Relaxed structures: I41/amd Sn(110) on P-6m2 MoP(10-11)

1 cell of Sn(110) on 1 of MoP(10-11), with [001] along [1-210]; the film is strained by +2.6% and +1.4% in the plane and −1.3% along its normal. The learned potential PET-MAD placed the film on the substrate, for up to three pairs of terminations. DFT then relaxed up to 6 Å on each side of the interface, with the rest of the substrate held and the rest of the film rigid, and the same atoms of each slab alone.

The interface (6 Mo, 6 P and 6 Sn atoms), relaxed in r2SCAN+rVV10:
18
Lattice="3.2292 0 0 1.6146 4.2347 0 0 0 38.4" pbc="T T F"
P 3.227 1.174 7.654
Mo 3.227 3.618 8.165
P 1.612 2.971 9.795
Mo 3.227 1.138 10.155
P 1.612 0.536 11.887
Mo 1.614 2.959 12.245
P 3.229 2.383 14.008
Mo 1.617 0.565 14.322
P 1.622 4.221 16.049
Mo 3.24 2.41 16.45
P 1.629 1.746 18.329
Mo 1.62 4.151 18.418
Sn 3.245 3.855 20.708
Sn 0.792 1.748 22.667
Sn 1.572 3.844 24.638
Sn 2.425 1.743 26.717
Sn 3.238 3.858 28.809
Sn 0.791 1.731 30.747

The slab of P-6m2 MoP(10-11) alone (6 Mo and 6 P atoms), relaxed in r2SCAN+rVV10:
12
Lattice="3.2292 0 0 1.6146 4.2347 0 0 0 24" pbc="T T F"
P 3.227 1.174 6.643
Mo 3.227 3.618 7.154
P 1.612 2.971 8.784
Mo 3.227 1.138 9.144
P 1.612 0.536 10.876
Mo 1.614 2.959 11.234
P 3.23 2.369 12.995
Mo 1.616 0.556 13.315
P 1.617 4.198 15.063
Mo 3.236 2.394 15.419
P 1.615 1.734 17.362
Mo 1.62 4.171 17.363

The strained slab of I41/amd Sn(110) alone (6 Sn atoms), relaxed in r2SCAN+rVV10:
6
Lattice="3.2292 0 0 1.6146 4.2347 0 0 0 24" pbc="T T F"
Sn 2.57 3.473 6.94
Sn 0.931 1.54 8.832
Sn 4.394 3.747 10.916
Sn 2.47 1.753 12.992
Sn 3.283 3.868 15.084
Sn 0.836 1.741 17.022
